Relaxed structures from a DFT study of NiCp2 adsorbed on Si(100)-(2×1), with one OH and one H on each dimer, and every OH on the same side of the row

They can include metastable forms and reference structures, such as a clean host or a free molecule. Learned potentials proposed many of the starting structures, and made any amorphous part.

A slab (C10H34NiO4Si56, net moment 2 μB), relaxed in r2SCAN+rVV10 with the first 32 atoms held:
105
Lattice="10.8715 0 0 0 10.8715 0 0 0 32" pbc="T T F"
H 0.806 0.806 5.006
H 6.239 0.804 5
H 1.912 1.912 5.006
H 7.35 1.914 5
H 3.524 3.524 5.006
H 8.957 3.522 5
H 4.63 4.63 5.006
H 10.068 4.632 5
H 0.804 6.239 5
H 6.242 6.242 5.006
H 7.348 7.348 5.006
H 1.914 7.35 5
H 3.522 8.957 5
H 8.959 8.959 5.006
H 4.632 10.068 5
H 10.066 10.066 5.006
Si 0 0 5.928
Si 5.436 0 5.928
Si 2.718 2.718 5.928
Si 8.154 2.718 5.928
Si 0 5.436 5.928
Si 5.436 5.436 5.928
Si 2.718 8.154 5.928
Si 8.154 8.154 5.928
Si 4.077 1.359 7.287
Si 9.513 1.359 7.287
Si 1.359 4.077 7.287
Si 6.795 4.077 7.287
Si 4.077 6.795 7.287
Si 9.513 6.795 7.287
Si 1.359 9.513 7.287
Si 6.795 9.513 7.287
Si 8.134 0.025 8.644
Si 5.464 2.702 8.643
Si 10.848 2.738 8.644
Si 8.17 5.408 8.644
Si 2.697 5.461 8.644
Si 0.028 8.138 8.643
Si 5.41 8.176 8.643
Si 2.733 10.845 8.644
Si 1.348 1.348 9.925
Si 4.088 4.088 9.921
Si 6.78 6.784 9.919
Si 9.525 9.525 9.922
Si 6.803 1.368 10.08
Si 9.507 4.069 10.079
Si 1.367 6.803 10.079
Si 4.071 9.509 10.081
Si 2.748 2.691 11.207
Si 8.178 8.127 11.201
Si 10.863 0.008 11.28
Si 5.428 5.443 11.276
Si 5.44 0.002 11.455
Si 8.161 2.713 11.501
Si 0.006 5.432 11.452
Si 2.723 8.151 11.5
Si 1.45 3.989 12.648
Si 6.879 9.422 12.645
Si 4.022 1.423 12.72
Si 6.728 4.147 12.743
Si 9.448 6.849 12.706
Si 1.293 9.584 12.748
Si 9.576 1.295 12.799
Si 4.141 6.733 12.793
Si 2.228 0.516 13.943
Si 4.932 3.217 13.946
Si 3.185 4.896 13.946
Si 7.659 5.946 13.94
Si 5.973 7.685 13.947
Si 10.358 8.637 13.927
Si 8.612 10.323 13.945
Si 0.536 2.256 13.95
H 2.613 0.168 15.346
H 5.285 2.839 15.348
H 8.045 5.594 15.341
H 10.702 8.234 15.323
O 0.166 2.785 15.482
O 2.527 5.14 15.458
O 5.6 8.219 15.476
O 7.949 10.564 15.458
H 0.724 3.51 15.79
H 2.48 8.346 15.774
H 6.18 8.925 15.79
H 2.901 5.814 16.04
H 10.855 10.804 16.085
H 8.535 0.018 16.154
C 2.497 8.194 16.844
H 0.933 6.628 17.167
C 10.798 10.685 17.157
H 9.335 9.011 17.434
H 4.021 9.673 17.515
C 1.682 7.286 17.581
C 3.306 8.906 17.768
H 1.403 1.323 17.862
C 10.002 9.741 17.869
C 0.696 0.544 18.1
Ni 1.216 9.305 18.2
C 1.996 7.436 18.959
C 2.996 8.441 19.073
C 10.284 9.894 19.253
C 0.382 0.051 19.394
H 1.539 6.899 19.774
H 3.436 8.794 19.993
H 9.854 9.312 20.054
H 0.816 0.39 20.323

A slab (C10H34NiO4Si56, net moment 2 μB), relaxed in r2SCAN+rVV10 with the first 32 atoms held:
105
Lattice="10.8715 0 0 0 10.8715 0 0 0 32" pbc="T T F"
H 0.806 0.806 5.006
H 6.239 0.804 5
H 1.912 1.912 5.006
H 7.35 1.914 5
H 3.524 3.524 5.006
H 8.957 3.522 5
H 4.63 4.63 5.006
H 10.068 4.632 5
H 0.804 6.239 5
H 6.242 6.242 5.006
H 7.348 7.348 5.006
H 1.914 7.35 5
H 3.522 8.957 5
H 8.959 8.959 5.006
H 4.632 10.068 5
H 10.066 10.066 5.006
Si 0 0 5.928
Si 5.436 0 5.928
Si 2.718 2.718 5.928
Si 8.154 2.718 5.928
Si 0 5.436 5.928
Si 5.436 5.436 5.928
Si 2.718 8.154 5.928
Si 8.154 8.154 5.928
Si 4.077 1.359 7.287
Si 9.513 1.359 7.287
Si 1.359 4.077 7.287
Si 6.795 4.077 7.287
Si 4.077 6.795 7.287
Si 9.513 6.795 7.287
Si 1.359 9.513 7.287
Si 6.795 9.513 7.287
Si 8.133 0.024 8.642
Si 5.46 2.698 8.644
Si 10.848 2.741 8.647
Si 8.178 5.408 8.642
Si 2.696 5.458 8.642
Si 0.025 8.134 8.644
Si 5.412 8.176 8.643
Si 2.731 10.854 8.648
Si 1.346 1.359 9.937
Si 4.075 4.078 9.921
Si 6.794 6.787 9.913
Si 9.518 9.52 9.921
Si 6.803 1.365 10.078
Si 9.513 4.073 10.088
Si 1.36 6.792 10.078
Si 4.071 9.514 10.074
Si 2.726 2.712 11.241
Si 5.443 5.428 11.241
Si 8.173 8.133 11.217
Si 10.86 0 11.271
Si 5.441 0.001 11.457
Si 8.164 2.709 11.495
Si 0.009 5.429 11.48
Si 2.718 8.149 11.474
Si 4.02 1.423 12.717
Si 1.439 4.003 12.731
Si 6.725 4.14 12.73
Si 4.152 6.725 12.721
Si 9.453 6.863 12.724
Si 6.876 9.43 12.67
Si 1.289 9.569 12.731
Si 9.579 1.291 12.788
Si 2.245 0.475 13.931
Si 4.927 3.217 13.94
Si 7.646 5.949 13.92
Si 5.943 7.67 13.927
Si 0.561 2.192 13.972
Si 3.222 4.941 13.953
Si 10.363 8.658 13.951
Si 8.614 10.341 13.963
H 2.613 0.118 15.334
H 5.287 2.827 15.335
H 8.014 5.591 15.323
H 10.731 8.28 15.35
O 2.724 5.365 15.482
O 5.479 8.105 15.466
O 7.965 10.584 15.475
O 0.327 2.492 15.583
H 8.33 2.883 15.612
H 10.729 3.284 15.87
H 3.202 6.083 15.906
H 5.992 8.823 15.854
H 8.268 0.445 16.025
H 10.801 5.619 15.969
C 8.188 2.861 16.684
H 6.503 4.295 16.976
C 10.586 5.581 17.028
H 8.866 6.99 17.246
H 9.791 1.47 17.403
C 7.216 3.608 17.404
C 8.939 2.094 17.627
C 9.579 6.322 17.705
H 1.248 4.15 17.784
Ni 9.204 4.21 18.021
C 0.426 4.818 17.994
C 7.365 3.308 18.782
C 8.424 2.374 18.921
C 9.67 6.02 19.089
C 10.729 5.087 19.268
H 6.787 3.735 19.588
H 8.798 1.97 19.848
H 9.034 6.415 19.867
H 0.166 4.649 20.205

A slab (C10H34NiO4Si56, net moment 2 μB), relaxed in r2SCAN+rVV10 with the first 32 atoms held:
105
Lattice="10.8715 0 0 0 10.8715 0 0 0 32" pbc="T T F"
H 0.806 0.806 5.006
H 6.239 0.804 5
H 1.912 1.912 5.006
H 7.35 1.914 5
H 3.524 3.524 5.006
H 8.957 3.522 5
H 4.63 4.63 5.006
H 10.068 4.632 5
H 0.804 6.239 5
H 6.242 6.242 5.006
H 7.348 7.348 5.006
H 1.914 7.35 5
H 3.522 8.957 5
H 8.959 8.959 5.006
H 4.632 10.068 5
H 10.066 10.066 5.006
Si 0 0 5.928
Si 5.436 0 5.928
Si 2.718 2.718 5.928
Si 8.154 2.718 5.928
Si 0 5.436 5.928
Si 5.436 5.436 5.928
Si 2.718 8.154 5.928
Si 8.154 8.154 5.928
Si 4.077 1.359 7.287
Si 9.513 1.359 7.287
Si 1.359 4.077 7.287
Si 6.795 4.077 7.287
Si 4.077 6.795 7.287
Si 9.513 6.795 7.287
Si 1.359 9.513 7.287
Si 6.795 9.513 7.287
Si 8.133 0.024 8.643
Si 5.463 2.699 8.642
Si 10.846 2.741 8.645
Si 8.171 5.41 8.644
Si 2.696 5.46 8.642
Si 0.024 8.137 8.643
Si 5.412 8.175 8.645
Si 2.733 10.847 8.645
Si 1.342 1.349 9.925
Si 4.082 4.082 9.917
Si 6.785 6.786 9.924
Si 9.515 9.519 9.922
Si 6.801 1.364 10.079
Si 9.505 4.073 10.083
Si 1.361 6.798 10.077
Si 4.07 9.508 10.079
Si 2.737 2.694 11.211
Si 8.173 8.131 11.22
Si 5.43 5.432 11.262
Si 10.859 10.87 11.272
Si 8.158 2.712 11.497
Si 0 5.437 11.465
Si 2.716 8.148 11.488
Si 5.442 10.867 11.458
Si 4.016 1.416 12.709
Si 1.44 3.99 12.665
Si 6.722 4.14 12.74
Si 9.451 6.861 12.729
Si 6.876 9.427 12.673
Si 1.284 9.572 12.739
Si 9.573 1.289 12.785
Si 4.139 6.725 12.761
Si 2.231 0.492 13.929
Si 0.546 2.222 13.937
Si 4.92 3.208 13.936
Si 3.189 4.904 13.937
Si 7.648 5.946 13.932
Si 5.95 7.672 13.944
Si 10.357 8.659 13.958
Si 8.61 10.346 13.972
H 2.602 0.145 15.335
H 5.259 2.81 15.334
H 8.021 5.591 15.333
H 10.723 8.278 15.356
O 0.159 2.68 15.485
O 2.565 5.208 15.457
O 5.519 8.129 15.485
O 7.97 10.602 15.484
H 8.383 3.023 15.648
H 0.652 3.423 15.848
H 6.036 8.857 15.849
H 8.217 0.508 16.003
H 3.032 5.843 16.008
H 10.678 5.676 16.196
C 8.148 2.917 16.697
H 6.398 4.276 16.966
C 10.429 5.654 17.247
H 9.77 1.565 17.429
C 7.109 3.588 17.397
H 8.659 7.008 17.362
C 8.879 2.136 17.641
C 9.364 6.363 17.864
Ni 9.033 4.235 18.149
H 1.078 4.257 18.107
C 0.229 4.907 18.254
C 7.198 3.228 18.768
C 8.285 2.328 18.918
C 9.376 6.056 19.251
C 10.448 5.155 19.493
H 6.561 3.59 19.56
H 8.624 1.89 19.844
H 8.684 6.43 19.99
H 10.714 4.723 20.446

A slab (C10H34NiO4Si56, net moment 2 μB), relaxed in r2SCAN+rVV10 with the first 32 atoms held:
105
Lattice="10.8715 0 0 0 10.8715 0 0 0 32" pbc="T T F"
H 0.806 0.806 5.006
H 6.239 0.804 5
H 1.912 1.912 5.006
H 7.35 1.914 5
H 3.524 3.524 5.006
H 8.957 3.522 5
H 4.63 4.63 5.006
H 10.068 4.632 5
H 0.804 6.239 5
H 6.242 6.242 5.006
H 7.348 7.348 5.006
H 1.914 7.35 5
H 3.522 8.957 5
H 8.959 8.959 5.006
H 4.632 10.068 5
H 10.066 10.066 5.006
Si 0 0 5.928
Si 5.436 0 5.928
Si 2.718 2.718 5.928
Si 8.154 2.718 5.928
Si 0 5.436 5.928
Si 5.436 5.436 5.928
Si 2.718 8.154 5.928
Si 8.154 8.154 5.928
Si 4.077 1.359 7.287
Si 9.513 1.359 7.287
Si 1.359 4.077 7.287
Si 6.795 4.077 7.287
Si 4.077 6.795 7.287
Si 9.513 6.795 7.287
Si 1.359 9.513 7.287
Si 6.795 9.513 7.287
Si 8.129 0.024 8.642
Si 5.447 2.702 8.647
Si 10.85 2.742 8.644
Si 8.177 5.417 8.642
Si 2.695 5.457 8.647
Si 0.026 8.123 8.64
Si 5.414 8.178 8.644
Si 2.743 10.853 8.643
Si 1.367 1.367 9.921
Si 4.066 4.079 9.941
Si 6.797 6.797 9.921
Si 9.512 9.502 9.905
Si 6.787 1.363 10.074
Si 9.515 4.084 10.079
Si 1.359 6.789 10.086
Si 4.077 9.516 10.079
Si 5.45 5.433 11.244
Si 8.167 8.146 11.24
Si 0.021 10.843 11.207
Si 2.709 2.717 11.274
Si 5.436 0.003 11.479
Si 8.149 2.723 11.461
Si 0.004 5.428 11.494
Si 2.726 8.148 11.475
Si 9.583 1.264 12.649
Si 4.01 1.425 12.745
Si 6.733 4.146 12.735
Si 4.164 6.731 12.722
Si 9.445 6.861 12.735
Si 6.871 9.441 12.714
Si 1.292 9.57 12.719
Si 1.415 4.003 12.781
Si 2.208 0.49 13.939
Si 0.453 2.161 13.934
Si 4.936 3.226 13.948
Si 7.647 5.945 13.949
Si 10.368 8.663 13.937
Si 8.661 10.382 13.921
Si 3.237 4.961 13.957
Si 5.94 7.668 13.96
H 2.554 0.115 15.345
H 8.015 5.577 15.35
H 10.733 8.312 15.343
O 10.639 2.389 15.44
H 5.309 2.863 15.352
O 2.902 5.564 15.461
O 5.478 8.124 15.487
O 8.192 10.847 15.45
H 0.018 5.307 15.732
H 8.74 0.671 15.833
H 6.024 8.802 15.898
H 0.282 2.845 16.121
H 2.439 5.004 16.097
H 2.732 2.611 16.302
C 10.822 5.375 16.809
H 9.237 3.883 17.305
H 1.461 6.942 17.299
C 2.553 2.799 17.353
C 9.937 4.632 17.641
C 0.698 6.258 17.638
H 4.003 4.432 17.824
H 0.97 1.304 17.861
C 1.636 2.091 18.182
C 3.246 3.74 18.164
Ni 1.117 4.209 18.213
C 10.139 5.057 18.981
C 0.275 6.06 18.978
C 1.766 2.595 19.502
C 2.759 3.612 19.491
H 0.669 6.564 19.846
H 9.632 4.668 19.851
H 3.075 4.2 20.338
H 1.197 2.274 20.36

A slab (C10H34NiO4Si56), relaxed in r2SCAN+rVV10 with the first 32 atoms held:
105
Lattice="10.8715 0 0 0 10.8715 0 0 0 32" pbc="T T F"
H 0.806 0.806 5.006
H 6.239 0.804 5
H 1.912 1.912 5.006
H 7.35 1.914 5
H 3.524 3.524 5.006
H 8.957 3.522 5
H 4.63 4.63 5.006
H 10.068 4.632 5
H 0.804 6.239 5
H 6.242 6.242 5.006
H 7.348 7.348 5.006
H 1.914 7.35 5
H 3.522 8.957 5
H 8.959 8.959 5.006
H 4.632 10.068 5
H 10.066 10.066 5.006
Si 0 0 5.928
Si 5.436 0 5.928
Si 2.718 2.718 5.928
Si 8.154 2.718 5.928
Si 0 5.436 5.928
Si 5.436 5.436 5.928
Si 2.718 8.154 5.928
Si 8.154 8.154 5.928
Si 4.077 1.359 7.287
Si 9.513 1.359 7.287
Si 1.359 4.077 7.287
Si 6.795 4.077 7.287
Si 4.077 6.795 7.287
Si 9.513 6.795 7.287
Si 1.359 9.513 7.287
Si 6.795 9.513 7.287
Si 8.128 0.023 8.642
Si 5.453 2.697 8.645
Si 10.865 2.736 8.643
Si 8.169 5.42 8.643
Si 2.692 5.459 8.646
Si 0.024 8.126 8.643
Si 5.418 8.168 8.644
Si 2.736 10.863 8.644
Si 4.067 4.074 9.927
Si 6.783 6.783 9.944
Si 9.507 9.505 9.913
Si 1.379 1.379 9.952
Si 9.527 4.086 10.05
Si 6.79 1.36 10.077
Si 1.358 6.79 10.087
Si 4.075 9.515 10.055
Si 8.159 8.143 11.247
Si 0.009 10.857 11.221
Si 2.742 2.74 11.303
Si 5.422 5.404 11.265
Si 8.178 2.731 11.432
Si 10.866 5.423 11.481
Si 2.731 8.162 11.457
Si 5.423 10.861 11.463
Si 9.57 1.274 12.677
Si 6.765 4.135 12.704
Si 4.146 6.731 12.714
Si 9.45 6.861 12.735
Si 6.859 9.444 12.717
Si 1.287 9.572 12.709
Si 4.016 1.406 12.752
Si 1.401 3.998 12.769
Si 2.2 0.481 13.941
Si 0.455 2.172 13.946
Si 7.653 5.941 13.938
Si 5.933 7.655 13.943
Si 10.358 8.671 13.926
Si 8.652 10.373 13.925
Si 5.449 2.742 14.055
Si 2.761 5.405 14.085
H 6.427 1.769 14.638
O 1.625 6.434 14.753
H 1.96 7.22 15.197
H 2.543 0.061 15.335
H 8.008 5.572 15.345
H 10.683 8.377 15.355
O 10.706 2.482 15.466
O 5.424 8.063 15.48
O 8.202 10.766 15.483
C 4.787 3.63 15.622
C 3.664 4.707 15.621
H 8.717 0.603 15.883
H 5.978 8.707 15.934
H 0.406 3.011 16.032
H 5.715 4.082 15.997
H 4.078 5.646 16.019
C 4.271 2.594 16.601
C 2.647 4.139 16.598
H 4.798 1.657 16.748
C 2.863 2.736 16.791
H 1.697 4.642 16.756
H 2.154 1.968 17.069
Ni 3.744 3.672 18.175
H 5.154 6.041 18.833
H 6.369 3.661 19.183
C 4.715 5.154 19.263
C 5.351 3.902 19.449
C 3.365 5.011 19.716
H 2.609 5.78 19.689
C 4.412 3.004 20.063
H 4.609 1.978 20.332
C 3.199 3.7 20.25
H 2.292 3.301 20.677

A slab (C10H34NiO4Si56, net moment 2 μB), relaxed in r2SCAN+rVV10 with the first 32 atoms held:
105
Lattice="10.8715 0 0 0 10.8715 0 0 0 32" pbc="T T F"
H 0.806 0.806 5.006
H 6.239 0.804 5
H 1.912 1.912 5.006
H 7.35 1.914 5
H 3.524 3.524 5.006
H 8.957 3.522 5
H 4.63 4.63 5.006
H 10.068 4.632 5
H 0.804 6.239 5
H 6.242 6.242 5.006
H 7.348 7.348 5.006
H 1.914 7.35 5
H 3.522 8.957 5
H 8.959 8.959 5.006
H 4.632 10.068 5
H 10.066 10.066 5.006
Si 0 0 5.928
Si 5.436 0 5.928
Si 2.718 2.718 5.928
Si 8.154 2.718 5.928
Si 0 5.436 5.928
Si 5.436 5.436 5.928
Si 2.718 8.154 5.928
Si 8.154 8.154 5.928
Si 4.077 1.359 7.287
Si 9.513 1.359 7.287
Si 1.359 4.077 7.287
Si 6.795 4.077 7.287
Si 4.077 6.795 7.287
Si 9.513 6.795 7.287
Si 1.359 9.513 7.287
Si 6.795 9.513 7.287
Si 8.133 0.025 8.644
Si 5.462 2.704 8.644
Si 10.847 2.739 8.644
Si 8.168 5.41 8.644
Si 2.698 5.46 8.645
Si 0.03 8.136 8.642
Si 5.412 8.174 8.645
Si 2.736 10.842 8.642
Si 1.349 1.346 9.918
Si 4.087 4.089 9.927
Si 6.78 6.783 9.927
Si 9.525 9.521 9.917
Si 6.8 1.369 10.078
Si 9.505 4.073 10.078
Si 1.367 6.802 10.082
Si 4.07 9.505 10.081
Si 2.745 2.684 11.205
Si 8.187 8.124 11.204
Si 10.868 0.002 11.269
Si 5.423 5.446 11.287
Si 5.438 0.001 11.454
Si 8.156 2.718 11.496
Si 0.003 5.434 11.456
Si 2.725 8.148 11.504
Si 1.439 3.977 12.641
Si 6.883 9.423 12.636
Si 4.015 1.415 12.722
Si 6.726 4.147 12.749
Si 9.454 6.853 12.723
Si 1.292 9.582 12.743
Si 9.576 1.294 12.775
Si 4.134 6.731 12.812
Si 2.221 0.507 13.947
Si 0.526 2.241 13.946
Si 4.929 3.208 13.945
Si 3.169 4.876 13.945
Si 7.659 5.947 13.947
Si 5.978 7.695 13.947
Si 10.366 8.65 13.941
Si 8.623 10.329 13.926
H 2.596 0.15 15.349
H 5.279 2.827 15.349
H 10.707 8.286 15.35
O 2.464 5.087 15.439
H 8.037 5.595 15.351
O 7.975 10.599 15.446
O 0.123 2.753 15.474
O 5.64 8.269 15.471
H 6.216 8.995 15.742
H 0.687 3.464 15.804
H 2.766 7.975 15.785
H 8.515 0.227 16.067
H 2.958 5.551 16.133
H 5.372 5.422 16.337
C 2.616 8.037 16.853
H 1.006 6.536 17.238
C 5.184 5.509 17.397
H 4.104 9.58 17.454
C 1.689 7.278 17.623
C 3.319 8.898 17.736
H 3.629 3.948 17.782
H 6.564 7.154 17.987
C 4.269 4.731 18.161
C 5.831 6.417 18.276
Ni 3.708 6.838 18.287
C 1.824 7.671 18.981
C 2.829 8.673 19.05
C 4.351 5.163 19.512
C 5.319 6.201 19.583
H 1.274 7.264 19.816
H 3.179 9.159 19.949
H 3.769 4.78 20.335
H 5.599 6.746 20.471
